Relaxed structures from a DFT study of an adlayer of Cp on Rh(111)

They can include metastable forms and reference structures, such as a clean host or a free molecule. Learned potentials proposed many of the starting structures, and made any amorphous part.

A slab (C25H25Rh100), relaxed in rev-vdW-DF2 with the first 50 atoms held:
150
Lattice="13.4753 0 0 -6.7377 11.67 0 0 0 25" pbc="T T F"
Rh 0 1.556 6
Rh 2.695 1.556 6
Rh 5.39 1.556 6
Rh 8.085 1.556 6
Rh 10.78 1.556 6
Rh -1.347 3.89 6
Rh 1.348 3.89 6
Rh 4.043 3.89 6
Rh 6.738 3.89 6
Rh 9.433 3.89 6
Rh -2.695 6.224 6
Rh 0 6.224 6
Rh 2.695 6.224 6
Rh 5.39 6.224 6
Rh 8.085 6.224 6
Rh -4.043 8.558 6
Rh -1.347 8.558 6
Rh 1.348 8.558 6
Rh 4.043 8.558 6
Rh 6.738 8.558 6
Rh -5.39 10.892 6
Rh -2.695 10.892 6
Rh 0 10.892 6
Rh 2.695 10.892 6
Rh 5.39 10.892 6
Rh 1.348 0.778 8.2
Rh 4.043 0.778 8.2
Rh 6.738 0.778 8.2
Rh 9.433 0.778 8.2
Rh 12.128 0.778 8.2
Rh 0 3.112 8.2
Rh 2.695 3.112 8.2
Rh 5.39 3.112 8.2
Rh 8.085 3.112 8.2
Rh 10.78 3.112 8.2
Rh -1.347 5.446 8.2
Rh 1.348 5.446 8.2
Rh 4.043 5.446 8.2
Rh 6.738 5.446 8.2
Rh 9.433 5.446 8.2
Rh -2.695 7.78 8.2
Rh 0 7.78 8.2
Rh 2.695 7.78 8.2
Rh 5.39 7.78 8.2
Rh 8.085 7.78 8.2
Rh -4.043 10.114 8.2
Rh -1.347 10.114 8.2
Rh 1.348 10.114 8.2
Rh 4.043 10.114 8.2
Rh 6.738 10.114 8.2
Rh 0.009 0.011 10.371
Rh 8.078 0.011 10.367
Rh 10.781 0.014 10.368
Rh -1.351 2.339 10.418
Rh 1.345 2.334 10.379
Rh 4.031 2.324 10.364
Rh 6.736 2.338 10.365
Rh 9.423 2.333 10.405
Rh -0.017 4.663 10.394
Rh 2.685 4.674 10.365
Rh 5.388 4.673 10.352
Rh 8.088 4.674 10.384
Rh 10.772 4.655 10.368
Rh -1.34 6.983 10.378
Rh 1.348 6.991 10.364
Rh 4.043 6.995 10.37
Rh 6.739 7.006 10.363
Rh 9.425 6.998 10.382
Rh -2.696 9.344 10.371
Rh 0.01 9.323 10.359
Rh 2.696 9.331 10.362
Rh 5.399 9.338 10.369
Rh 8.075 9.341 10.394
Rh -4.039 11.66 10.394
Rh -1.342 11.663 10.366
Rh 5.372 1.59 12.544
Rh 1.355 3.898 12.494
Rh 4.041 3.88 12.5
Rh 6.705 3.883 12.491
Rh -2.702 6.25 12.514
Rh -1.369 8.529 12.486
Rh -4.013 8.581 12.505
Rh 4.042 8.587 12.489
Rh 2.727 10.901 12.501
Rh 5.354 10.907 12.504
Rh 2.697 1.551 12.589
Rh 10.74 1.568 12.632
Rh 9.361 3.911 12.643
Rh 5.375 6.212 12.564
Rh 1.369 8.537 12.58
Rh 0.05 10.8 12.585
Rh 8.006 1.523 12.66
Rh -0.006 1.577 12.657
Rh -1.376 3.918 12.697
Rh 0.018 6.221 12.715
Rh 2.728 6.216 12.663
Rh 8.06 6.252 12.673
Rh 6.715 8.573 12.693
Rh -5.399 10.878 12.667
Rh -2.634 10.907 12.667
C 7.086 0.988 14.597
C 2.316 1.084 14.632
C 5.607 1.124 14.563
C 10.658 2.316 14.639
C 5.782 6.498 14.611
C 1.397 7.973 14.622
C -0.603 10.496 14.633
C 0.63 11.223 14.63
C -1.728 11.427 14.602
C -0.039 0.944 14.688
C 1.078 1.847 14.66
C 9.468 3.176 14.667
C -1.672 3.266 14.713
C 9.865 4.539 14.655
C -2.16 4.609 14.665
C 0.776 5.688 14.72
C 2.245 5.754 14.704
C 7.136 5.921 14.657
C 0.259 7.03 14.705
C 8.097 6.994 14.7
C 2.61 7.141 14.653
C 5.962 7.967 14.676
C 7.367 8.252 14.721
C -6.251 11.262 14.674
C -4.822 11.324 14.684
H 1.599 10.833 14.948
H 1.072 2.885 14.99
H 7.296 4.905 15.017
H 3.55 7.538 15.022
H -0.72 9.465 14.964
H 5.15 1.937 15.14
H 8.515 2.884 15.081
H 2.87 4.951 15.101
H 9.276 5.305 15.123
H -1.647 5.463 15.098
H 9.105 6.976 15.112
H -0.705 7.319 15.129
H 5.198 8.65 15.053
H -4.195 10.533 15.091
H 6.61 10.457 15.064
H 12.487 1.119 15.173
H 10.648 1.394 15.235
H 3.18 1.457 15.182
H -0.755 3.032 15.235
H 0.258 4.839 15.156
H 4.984 6.005 15.174
H 1.384 8.885 15.224
H 7.825 9.111 15.193
H 7.629 1.612 15.309
H -2.553 11.238 15.291

A slab (C25H25Rh100), relaxed in rev-vdW-DF2 with the first 50 atoms held:
150
Lattice="13.4753 0 0 -6.7377 11.67 0 0 0 25" pbc="T T F"
Rh 0 1.556 6
Rh 2.695 1.556 6
Rh 5.39 1.556 6
Rh 8.085 1.556 6
Rh 10.78 1.556 6
Rh -1.347 3.89 6
Rh 1.348 3.89 6
Rh 4.043 3.89 6
Rh 6.738 3.89 6
Rh 9.433 3.89 6
Rh -2.695 6.224 6
Rh 0 6.224 6
Rh 2.695 6.224 6
Rh 5.39 6.224 6
Rh 8.085 6.224 6
Rh -4.043 8.558 6
Rh -1.347 8.558 6
Rh 1.348 8.558 6
Rh 4.043 8.558 6
Rh 6.738 8.558 6
Rh -5.39 10.892 6
Rh -2.695 10.892 6
Rh 0 10.892 6
Rh 2.695 10.892 6
Rh 5.39 10.892 6
Rh 1.348 0.778 8.2
Rh 4.043 0.778 8.2
Rh 6.738 0.778 8.2
Rh 9.433 0.778 8.2
Rh 12.128 0.778 8.2
Rh 0 3.112 8.2
Rh 2.695 3.112 8.2
Rh 5.39 3.112 8.2
Rh 8.085 3.112 8.2
Rh 10.78 3.112 8.2
Rh -1.347 5.446 8.2
Rh 1.348 5.446 8.2
Rh 4.043 5.446 8.2
Rh 6.738 5.446 8.2
Rh 9.433 5.446 8.2
Rh -2.695 7.78 8.2
Rh 0 7.78 8.2
Rh 2.695 7.78 8.2
Rh 5.39 7.78 8.2
Rh 8.085 7.78 8.2
Rh -4.043 10.114 8.2
Rh -1.347 10.114 8.2
Rh 1.348 10.114 8.2
Rh 4.043 10.114 8.2
Rh 6.738 10.114 8.2
Rh 0.007 0 10.406
Rh 2.694 0.004 10.365
Rh 10.782 0.005 10.416
Rh -1.34 2.322 10.369
Rh 1.341 2.341 10.387
Rh 4.041 2.337 10.351
Rh 6.744 2.341 10.367
Rh 9.443 2.328 10.393
Rh 0.008 4.662 10.378
Rh 2.693 4.673 10.363
Rh 5.389 4.659 10.368
Rh 8.085 4.657 10.364
Rh 10.772 4.651 10.381
Rh -1.352 7.01 10.372
Rh 1.355 7.006 10.394
Rh 4.031 7.005 10.373
Rh 6.733 6.996 10.358
Rh 9.419 6.991 10.36
Rh -5.385 9.346 10.365
Rh -2.702 9.327 10.366
Rh -0.006 9.326 10.395
Rh 2.684 9.347 10.372
Rh 5.386 9.35 10.368
Rh -1.336 11.659 10.366
Rh 1.348 11.668 10.376
Rh 2.719 1.548 12.491
Rh 5.38 1.546 12.502
Rh 8.068 1.561 12.494
Rh -1.349 3.916 12.515
Rh -2.684 6.198 12.489
Rh -0.039 6.243 12.506
Rh 5.383 6.254 12.487
Rh 4.069 8.576 12.506
Rh 6.696 8.564 12.498
Rh -2.683 10.922 12.541
Rh 0.062 1.576 12.647
Rh 4.048 3.878 12.56
Rh 8.052 6.203 12.58
Rh -4.105 8.467 12.586
Rh -0.01 10.889 12.597
Rh 5.417 10.904 12.632
Rh 10.798 1.587 12.684
Rh 1.366 3.917 12.677
Rh 6.696 3.879 12.662
Rh 9.403 3.889 12.712
Rh 2.709 6.24 12.69
Rh 1.348 8.545 12.663
Rh -1.421 8.569 12.667
Rh -5.322 10.863 12.654
Rh 2.693 10.913 12.655
C 3.639 4.16 14.607
C 8.014 5.644 14.62
C -3.471 8.16 14.633
C -4.696 8.904 14.628
C -2.334 9.076 14.602
C -4.393 10.334 14.592
C 0.338 10.4 14.64
C -2.914 10.45 14.56
C 5.466 11.657 14.637
C -0.072 0.831 14.671
C 11.068 0.951 14.703
C -0.451 2.2 14.657
C 11.575 2.287 14.658
C 7.176 3.421 14.703
C 8.645 3.361 14.72
C 2.284 3.586 14.657
C 1.324 4.661 14.703
C 9.155 4.706 14.703
C 6.804 4.806 14.652
C 3.461 5.63 14.672
C 2.058 5.917 14.722
C 2.188 8.935 14.672
C 0.758 8.975 14.684
C 2.693 10.296 14.687
C 1.56 11.182 14.664
H 7.806 8.526 14.947
H 8.291 0.55 14.992
H 2.124 2.57 15.018
H 5.863 5.199 15.02
H 4.227 6.313 15.047
H -3.368 7.13 14.969
H 0.872 0.524 15.093
H 6.554 2.616 15.102
H 0.145 2.958 15.129
H 11.07 3.15 15.082
H 0.317 4.642 15.116
H 10.119 4.998 15.126
H 2.815 8.137 15.057
H 0.141 8.175 15.087
H -2.452 11.26 15.136
H 10.142 0.729 15.216
H 9.166 2.516 15.16
H 4.436 3.666 15.171
H 8.021 6.557 15.22
H 1.606 6.779 15.195
H 3.632 10.486 15.186
H 5.463 10.736 15.235
H -0.532 10.759 15.188
H -1.514 8.873 15.294
H -4.924 10.973 15.299

A slab (C30H30Rh100), relaxed in rev-vdW-DF2 with the first 50 atoms held:
160
Lattice="13.4753 0 0 -6.7377 11.67 0 0 0 25" pbc="T T F"
Rh 0 1.556 6
Rh 2.695 1.556 6
Rh 5.39 1.556 6
Rh 8.085 1.556 6
Rh 10.78 1.556 6
Rh -1.347 3.89 6
Rh 1.348 3.89 6
Rh 4.043 3.89 6
Rh 6.738 3.89 6
Rh 9.433 3.89 6
Rh -2.695 6.224 6
Rh 0 6.224 6
Rh 2.695 6.224 6
Rh 5.39 6.224 6
Rh 8.085 6.224 6
Rh -4.043 8.558 6
Rh -1.347 8.558 6
Rh 1.348 8.558 6
Rh 4.043 8.558 6
Rh 6.738 8.558 6
Rh -5.39 10.892 6
Rh -2.695 10.892 6
Rh 0 10.892 6
Rh 2.695 10.892 6
Rh 5.39 10.892 6
Rh 1.348 0.778 8.2
Rh 4.043 0.778 8.2
Rh 6.738 0.778 8.2
Rh 9.433 0.778 8.2
Rh 12.128 0.778 8.2
Rh 0 3.112 8.2
Rh 2.695 3.112 8.2
Rh 5.39 3.112 8.2
Rh 8.085 3.112 8.2
Rh 10.78 3.112 8.2
Rh -1.347 5.446 8.2
Rh 1.348 5.446 8.2
Rh 4.043 5.446 8.2
Rh 6.738 5.446 8.2
Rh 9.433 5.446 8.2
Rh -2.695 7.78 8.2
Rh 0 7.78 8.2
Rh 2.695 7.78 8.2
Rh 5.39 7.78 8.2
Rh 8.085 7.78 8.2
Rh -4.043 10.114 8.2
Rh -1.347 10.114 8.2
Rh 1.348 10.114 8.2
Rh 4.043 10.114 8.2
Rh 6.738 10.114 8.2
Rh 0.014 0.019 10.383
Rh 5.382 0.009 10.382
Rh 10.789 0.01 10.355
Rh -1.323 2.34 10.416
Rh 1.349 2.341 10.365
Rh 4.047 2.331 10.365
Rh 6.74 2.334 10.361
Rh 9.423 2.322 10.38
Rh -2.692 4.665 10.368
Rh -0.006 4.659 10.409
Rh 2.7 4.68 10.363
Rh 5.393 4.661 10.378
Rh 8.075 4.665 10.375
Rh -4.041 7.018 10.392
Rh -1.368 7.003 10.392
Rh 1.335 7.018 10.367
Rh 4.054 7.006 10.359
Rh 6.745 7.008 10.37
Rh -2.7 9.339 10.368
Rh -0.004 9.336 10.396
Rh 2.699 9.323 10.391
Rh 5.397 9.333 10.376
Rh 8.079 9.341 10.386
Rh -4.03 11.664 10.37
Rh 1.341 11.66 10.353
Rh 10.805 1.513 12.525
Rh 2.722 1.572 12.518
Rh 4.04 3.948 12.498
Rh 9.405 3.868 12.5
Rh 8.064 6.231 12.499
Rh 0.016 6.263 12.505
Rh 2.682 6.256 12.492
Rh -5.412 10.905 12.492
Rh 0.028 10.893 12.493
Rh 2.712 10.903 12.497
Rh 5.394 10.944 12.516
Rh 8.106 1.522 12.642
Rh 5.374 1.565 12.605
Rh 6.761 3.883 12.627
Rh 1.356 3.954 12.616
Rh 5.401 6.232 12.568
Rh -1.386 8.538 12.59
Rh 4.03 8.574 12.65
Rh -2.687 10.91 12.648
Rh -1.366 3.909 12.72
Rh -2.704 6.219 12.665
Rh -4.073 8.58 12.692
Rh 1.371 8.579 12.685
Rh 6.73 8.579 12.678
Rh 0.048 1.599 12.794
C 2.501 3.432 14.535
C 9.659 4.081 14.53
C 9.803 5.518 14.548
H 0.268 9.207 14.497
C 7.092 0.844 14.647
C 2.66 1.983 14.555
C 10.979 3.485 14.619
C 5.46 6.789 14.615
C 4.232 7.598 14.646
C -2.01 8.741 14.62
C -1.936 10.187 14.632
C 5.699 1.271 14.668
C 1.326 1.397 14.718
C 7.907 2.009 14.684
C 5.668 2.7 14.668
C 7.008 3.212 14.651
C 1.123 3.731 14.695
C -2.283 5.82 14.732
C 6.581 7.753 14.682
C -3.446 8.416 14.715
C 4.583 8.989 14.671
C 6.043 9.086 14.683
C -4.197 9.625 14.69
C -3.26 10.734 14.683
C 0.372 2.453 14.799
C -1.566 4.555 14.782
H 3.256 4.152 14.86
H 8.951 6.107 14.882
H 0.272 6.544 14.901
C 1.108 8.636 14.915
H 11.112 2.465 14.984
H 4.838 3.292 15.03
H 3.278 7.198 14.988
H -1.045 10.662 15.017
H 0.704 11.549 15.013
H 1.153 0.402 15.126
H 3.512 1.594 15.089
H 7.545 7.492 15.117
H -5.189 9.715 15.116
H 3.956 9.775 15.077
H 6.523 9.971 15.101
H 4.945 0.68 15.163
H 8.882 1.956 15.161
H 8.906 3.707 15.193
H 7.214 4.135 15.2
H 0.864 4.673 15.161
H 5.509 5.853 15.183
H -1.27 8.21 15.219
H -3.526 11.652 15.18
H -1.89 6.659 15.286
H -3.801 7.564 15.275
H -0.543 2.345 15.374
H -0.703 4.486 15.419
C 0.87 7.291 15.427
H 2.151 10.361 15.944
C 1.864 9.31 15.957
C 1.496 7.154 16.647
C 2.095 8.424 16.987
H 1.524 6.257 17.266
H 2.621 8.642 17.916

A slab (C30H30Rh100), relaxed in rev-vdW-DF2 with the first 50 atoms held:
160
Lattice="13.4753 0 0 -6.7377 11.67 0 0 0 25" pbc="T T F"
Rh 0 1.556 6
Rh 2.695 1.556 6
Rh 5.39 1.556 6
Rh 8.085 1.556 6
Rh 10.78 1.556 6
Rh -1.347 3.89 6
Rh 1.348 3.89 6
Rh 4.043 3.89 6
Rh 6.738 3.89 6
Rh 9.433 3.89 6
Rh -2.695 6.224 6
Rh 0 6.224 6
Rh 2.695 6.224 6
Rh 5.39 6.224 6
Rh 8.085 6.224 6
Rh -4.043 8.558 6
Rh -1.347 8.558 6
Rh 1.348 8.558 6
Rh 4.043 8.558 6
Rh 6.738 8.558 6
Rh -5.39 10.892 6
Rh -2.695 10.892 6
Rh 0 10.892 6
Rh 2.695 10.892 6
Rh 5.39 10.892 6
Rh 1.348 0.778 8.2
Rh 4.043 0.778 8.2
Rh 6.738 0.778 8.2
Rh 9.433 0.778 8.2
Rh 12.128 0.778 8.2
Rh 0 3.112 8.2
Rh 2.695 3.112 8.2
Rh 5.39 3.112 8.2
Rh 8.085 3.112 8.2
Rh 10.78 3.112 8.2
Rh -1.347 5.446 8.2
Rh 1.348 5.446 8.2
Rh 4.043 5.446 8.2
Rh 6.738 5.446 8.2
Rh 9.433 5.446 8.2
Rh -2.695 7.78 8.2
Rh 0 7.78 8.2
Rh 2.695 7.78 8.2
Rh 5.39 7.78 8.2
Rh 8.085 7.78 8.2
Rh -4.043 10.114 8.2
Rh -1.347 10.114 8.2
Rh 1.348 10.114 8.2
Rh 4.043 10.114 8.2
Rh 6.738 10.114 8.2
Rh 8.078 0.007 10.342
Rh 4.056 7.002 10.348
Rh 2.69 0.002 10.407
Rh 5.357 0.002 10.368
Rh 10.785 0.004 10.375
Rh -1.331 2.327 10.36
Rh 1.354 2.323 10.407
Rh 4.032 2.349 10.371
Rh 9.444 2.333 10.359
Rh 6.725 2.351 10.369
Rh -2.693 4.667 10.363
Rh 0.009 4.668 10.36
Rh 2.695 4.67 10.37
Rh 5.399 4.662 10.402
Rh 8.086 4.671 10.371
Rh -1.356 7.01 10.358
Rh 1.354 7.029 10.376
Rh 6.746 7 10.398
Rh 9.415 7.01 10.384
Rh -2.711 9.339 10.375
Rh -0.013 9.331 10.366
Rh 2.698 9.339 10.372
Rh 5.395 9.336 10.397
Rh 8.073 9.325 10.409
Rh 6.74 11.662 10.378
Rh 5.398 1.546 12.511
Rh 8.07 1.54 12.484
Rh -1.305 3.927 12.497
Rh -2.665 6.21 12.485
Rh 0.005 6.229 12.509
Rh 5.377 6.229 12.526
Rh 2.651 6.254 12.492
Rh -5.4 10.881 12.51
Rh -0.018 10.936 12.462
Rh 2.65 10.916 12.503
Rh 10.796 1.582 12.615
Rh 1.356 3.906 12.606
Rh 4.07 3.935 12.644
Rh 9.468 3.865 12.606
Rh 8.13 6.195 12.617
Rh -1.37 8.535 12.578
Rh 3.989 8.585 12.577
Rh 5.361 10.919 12.603
Rh 0.027 1.551 12.652
Rh 2.736 1.572 12.71
Rh 6.758 3.899 12.703
Rh -4.073 8.539 12.689
Rh 6.689 8.548 12.735
Rh 1.323 8.608 12.652
Rh -2.702 10.877 12.73
H 0.158 9.23 14.281
C 3.92 7.545 14.515
C -0.268 0.562 14.641
C 10.891 0.932 14.633
C 11.551 2.203 14.628
C 8.933 3.199 14.621
C 1.958 3.59 14.619
C 3.216 4.311 14.638
C 9.484 4.528 14.62
C 8.374 5.48 14.623
C 5.09 6.682 14.551
C -1.883 8.733 14.634
C 4.34 8.898 14.639
C 5.178 11.57 14.626
C -0.494 1.976 14.67
C 3.749 2.034 14.699
C 2.324 2.151 14.723
C 7.485 3.277 14.668
C 4.304 3.383 14.685
C 7.155 4.664 14.708
C 6.251 7.558 14.712
C -3.231 8.165 14.668
C 5.816 8.899 14.732
C -4.193 9.227 14.73
C -2.05 10.202 14.721
H 2.925 7.228 14.817
C 1.125 9.239 14.819
C -3.454 10.499 14.752
H 1.36 11.481 14.832
H 0.62 0.043 15.002
H 9.406 2.332 15.039
H 11.166 3.124 15.041
H 10.472 4.81 14.992
H 3.238 5.328 15.007
H -3.385 7.157 15.039
H 3.68 9.658 15.043
H 9.92 0.7 15.061
H 4.305 1.193 15.111
H 6.894 2.466 15.098
H 5.26 3.583 15.143
H 4.99 5.783 15.144
H -1.267 10.846 15.126
H 0.12 2.699 15.178
H 1.141 4.034 15.2
H 7.163 7.255 15.196
H -1.113 8.23 15.224
H -5.184 9.135 15.166
H 6.399 9.666 15.232
H -3.881 11.389 15.207
H 1.717 1.435 15.262
H 6.308 5.032 15.252
H 8.483 6.335 15.29
C 1.533 10.533 15.349
H 5.01 10.776 15.335
H 1.033 7.239 15.856
C 1.302 8.296 15.901
C 1.976 10.356 16.649
C 1.84 8.964 16.986
H 2.321 11.138 17.326
H 2.092 8.523 17.95

A slab (C30H30Rh100), relaxed in rev-vdW-DF2 with the first 50 atoms held:
160
Lattice="13.4753 0 0 -6.7377 11.67 0 0 0 25" pbc="T T F"
Rh 0 1.556 6
Rh 2.695 1.556 6
Rh 5.39 1.556 6
Rh 8.085 1.556 6
Rh 10.78 1.556 6
Rh -1.347 3.89 6
Rh 1.348 3.89 6
Rh 4.043 3.89 6
Rh 6.738 3.89 6
Rh 9.433 3.89 6
Rh -2.695 6.224 6
Rh 0 6.224 6
Rh 2.695 6.224 6
Rh 5.39 6.224 6
Rh 8.085 6.224 6
Rh -4.043 8.558 6
Rh -1.347 8.558 6
Rh 1.348 8.558 6
Rh 4.043 8.558 6
Rh 6.738 8.558 6
Rh -5.39 10.892 6
Rh -2.695 10.892 6
Rh 0 10.892 6
Rh 2.695 10.892 6
Rh 5.39 10.892 6
Rh 1.348 0.778 8.2
Rh 4.043 0.778 8.2
Rh 6.738 0.778 8.2
Rh 9.433 0.778 8.2
Rh 12.128 0.778 8.2
Rh 0 3.112 8.2
Rh 2.695 3.112 8.2
Rh 5.39 3.112 8.2
Rh 8.085 3.112 8.2
Rh 10.78 3.112 8.2
Rh -1.347 5.446 8.2
Rh 1.348 5.446 8.2
Rh 4.043 5.446 8.2
Rh 6.738 5.446 8.2
Rh 9.433 5.446 8.2
Rh -2.695 7.78 8.2
Rh 0 7.78 8.2
Rh 2.695 7.78 8.2
Rh 5.39 7.78 8.2
Rh 8.085 7.78 8.2
Rh -4.043 10.114 8.2
Rh -1.347 10.114 8.2
Rh 1.348 10.114 8.2
Rh 4.043 10.114 8.2
Rh 6.738 10.114 8.2
Rh 2.699 0.007 10.365
Rh 5.388 0.016 10.364
Rh 8.089 -0.001 10.384
Rh 13.467 0 10.36
Rh -1.347 2.338 10.355
Rh 1.337 2.335 10.399
Rh 4.037 2.335 10.375
Rh 6.723 2.344 10.404
Rh 9.425 2.332 10.36
Rh -2.69 4.672 10.404
Rh -0.002 4.673 10.409
Rh 2.673 4.653 10.398
Rh 5.394 4.657 10.393
Rh 8.09 4.661 10.366
Rh -4.028 6.987 10.364
Rh -1.345 7 10.368
Rh 1.341 6.997 10.364
Rh 4.041 6.996 10.382
Rh 6.736 6.995 10.361
Rh -0.001 9.342 10.358
Rh 2.708 9.329 10.396
Rh 5.393 9.32 10.357
Rh 8.085 9.323 10.366
Rh -2.696 9.352 10.357
Rh 4.019 11.657 10.37
Rh 10.759 1.508 12.485
Rh -1.354 3.862 12.549
Rh 4.023 3.931 12.521
Rh 2.665 6.207 12.526
Rh 8.103 6.237 12.488
Rh -4.045 8.576 12.49
Rh 1.368 8.568 12.489
Rh -5.404 10.869 12.479
Rh 0.018 10.91 12.487
Rh 5.368 10.879 12.487
Rh -0.021 1.486 12.629
Rh 2.687 1.544 12.582
Rh 8.075 1.577 12.568
Rh 9.47 3.903 12.614
Rh 5.378 6.23 12.573
Rh 0.027 6.305 12.645
Rh -1.351 8.606 12.582
Rh -2.679 10.908 12.639
Rh 5.382 1.587 12.674
Rh 6.742 3.945 12.719
Rh -2.664 6.227 12.686
Rh 4.044 8.566 12.687
Rh 6.784 8.556 12.651
Rh 1.324 3.871 12.772
Rh 2.671 10.879 12.766
C 3.137 1.123 14.607
C 4.396 1.844 14.633
C -0.951 1.869 14.584
C 8.047 2.233 14.582
C 9.327 2.909 14.571
C -1.181 3.317 14.58
C 5.481 6.814 14.608
C -0.53 6.934 14.635
C 6.686 7.679 14.647
C -0.928 8.344 14.619
C -2.365 8.421 14.589
H 1.15 11.174 14.568
C -3.305 11.367 14.63
C 5.454 0.884 14.697
C 0.448 1.643 14.691
C 7.029 3.298 14.72
C 0.125 3.956 14.73
C 9.129 4.323 14.659
C 7.69 4.561 14.704
C -1.792 6.185 14.704
C -2.904 7.081 14.656
C 4.335 7.728 14.675
C 4.809 9.084 14.684
C 6.276 9.051 14.677
C -1.881 11.227 14.672
C 1.129 2.966 14.766
H 11.79 1.129 14.911
H 10.216 2.386 14.891
C 2.102 10.728 14.928
H 4.419 2.872 14.995
H 7.655 7.351 15.02
H 1.51 8.542 15.019
H -0.277 9.104 15.039
H -2.947 9.243 14.971
H -4.034 10.664 15.039
H 0.83 0.709 15.095
H -2.031 3.679 15.146
H 9.82 4.999 15.136
H -3.884 6.894 15.094
H 3.38 7.403 15.078
H 4.282 9.939 15.091
H 6.874 9.868 15.085
H -1.347 10.413 15.133
H 6.386 1.02 15.221
H 7.993 1.333 15.192
H 0.275 4.925 15.177
H -1.838 5.244 15.216
H 7.274 5.445 15.168
H 5.427 5.882 15.178
H 2.415 1.442 15.337
H 2.071 3.169 15.268
H 6.113 3.164 15.281
H 0.322 6.667 15.272
C 1.94 9.399 15.533
H 9.844 0.866 15.909
C 2.833 11.489 15.957
C 2.508 9.377 16.779
C 3.066 10.682 17.043
H 2.563 8.519 17.448
H 3.582 10.977 17.956

A slab (C30H30Rh100), relaxed in rev-vdW-DF2 with the first 50 atoms held:
160
Lattice="13.4753 0 0 -6.7377 11.67 0 0 0 25" pbc="T T F"
Rh 0 1.556 6
Rh 2.695 1.556 6
Rh 5.39 1.556 6
Rh 8.085 1.556 6
Rh 10.78 1.556 6
Rh -1.347 3.89 6
Rh 1.348 3.89 6
Rh 4.043 3.89 6
Rh 6.738 3.89 6
Rh 9.433 3.89 6
Rh -2.695 6.224 6
Rh 0 6.224 6
Rh 2.695 6.224 6
Rh 5.39 6.224 6
Rh 8.085 6.224 6
Rh -4.043 8.558 6
Rh -1.347 8.558 6
Rh 1.348 8.558 6
Rh 4.043 8.558 6
Rh 6.738 8.558 6
Rh -5.39 10.892 6
Rh -2.695 10.892 6
Rh 0 10.892 6
Rh 2.695 10.892 6
Rh 5.39 10.892 6
Rh 1.348 0.778 8.2
Rh 4.043 0.778 8.2
Rh 6.738 0.778 8.2
Rh 9.433 0.778 8.2
Rh 12.128 0.778 8.2
Rh 0 3.112 8.2
Rh 2.695 3.112 8.2
Rh 5.39 3.112 8.2
Rh 8.085 3.112 8.2
Rh 10.78 3.112 8.2
Rh -1.347 5.446 8.2
Rh 1.348 5.446 8.2
Rh 4.043 5.446 8.2
Rh 6.738 5.446 8.2
Rh 9.433 5.446 8.2
Rh -2.695 7.78 8.2
Rh 0 7.78 8.2
Rh 2.695 7.78 8.2
Rh 5.39 7.78 8.2
Rh 8.085 7.78 8.2
Rh -4.043 10.114 8.2
Rh -1.347 10.114 8.2
Rh 1.348 10.114 8.2
Rh 4.043 10.114 8.2
Rh 6.738 10.114 8.2
Rh -2.677 4.673 10.341
Rh -0.004 9.353 10.347
Rh 5.369 0.009 10.397
Rh 8.076 0.017 10.383
Rh -1.343 2.337 10.354
Rh 4.041 2.335 10.382
Rh 6.713 2.333 10.408
Rh 9.42 2.333 10.351
Rh 1.363 2.357 10.398
Rh 0.019 4.67 10.358
Rh 2.71 4.665 10.393
Rh 5.378 4.658 10.415
Rh 8.079 4.657 10.368
Rh -1.342 7.018 10.355
Rh 1.343 7.005 10.366
Rh 4.045 6.994 10.381
Rh 6.737 6.99 10.399
Rh 9.417 6.995 10.376
Rh -2.71 9.34 10.369
Rh 2.697 9.344 10.389
Rh 5.388 9.319 10.366
Rh 8.085 9.314 10.391
Rh -6.736 11.665 10.355
Rh -4.029 11.665 10.396
Rh 4.025 11.659 10.38
Rh -2.688 6.232 12.448
Rh -0.005 1.525 12.506
Rh 10.808 1.525 12.499
Rh 9.557 3.889 12.533
Rh 2.694 6.238 12.499
Rh 1.331 8.589 12.502
Rh -5.431 10.903 12.502
Rh -0.008 10.926 12.478
Rh 5.372 10.92 12.51
Rh 2.681 1.529 12.575
Rh 8.099 1.625 12.612
Rh -1.295 3.87 12.557
Rh 6.736 3.903 12.572
Rh 5.377 6.243 12.599
Rh 8.101 6.155 12.63
Rh -0.019 6.273 12.604
Rh -1.35 8.554 12.552
Rh 3.992 8.586 12.644
Rh 5.384 1.532 12.744
Rh 1.344 3.919 12.702
Rh 4.049 3.882 12.721
Rh -4.08 8.515 12.662
Rh 6.723 8.566 12.664
Rh -2.727 10.836 12.731
Rh 2.641 10.931 12.714
H 7.737 0.015 14.453
C 8.235 2.753 14.54
C 3.097 1.635 14.63
C 9.616 3.186 14.564
C 7.421 4.005 14.56
C -0.845 4.247 14.593
C 9.663 4.614 14.571
C 8.319 5.172 14.566
C -0.875 5.713 14.589
C 5.347 6.898 14.624
C -3.257 7.992 14.63
C -1.868 8.501 14.59
C 4.483 1.153 14.73
C 3.216 3.073 14.732
C 0.567 3.883 14.683
C 1.352 5.108 14.674
C 0.451 6.236 14.664
C 4.14 7.744 14.656
C 6.485 7.833 14.676
C -4.142 9.111 14.722
C 4.537 9.123 14.652
C 6.001 9.181 14.657
C -1.961 9.944 14.667
C -3.348 10.324 14.744
C 5.364 2.25 14.783
H 10.442 2.531 14.843
C 4.569 3.479 14.76
H 0.656 9.105 14.806
C 1.834 11.023 14.787
H -2.962 5.162 14.933
H -1.727 6.28 14.926
H 2.366 5.259 15.033
H -3.53 7.013 15.01
H 3.179 7.405 15.04
H 3.948 9.944 15.037
H 6.533 10.05 15.048
H -1.105 10.5 15.044
H 2.261 1.141 15.135
H 0.748 7.202 15.066
H 7.429 7.542 15.114
H 4.772 0.258 15.246
H 7.968 1.89 15.157
H 0.831 2.942 15.163
H -1.549 3.687 15.212
H -1.084 8.024 15.176
H -5.119 9.099 15.187
H 6.298 2.149 15.31
H 2.496 3.619 15.296
H 6.595 4.08 15.256
H 4.856 4.393 15.27
H 5.397 6.006 15.253
H 8.091 5.971 15.28
C 1.391 9.727 15.315
H -3.74 11.177 15.28
H 9.927 0.869 15.816
C 2.686 11.577 15.847
C 1.953 9.518 16.55
C 2.755 10.673 16.881
H 1.81 8.646 17.19
H 3.329 10.795 17.799
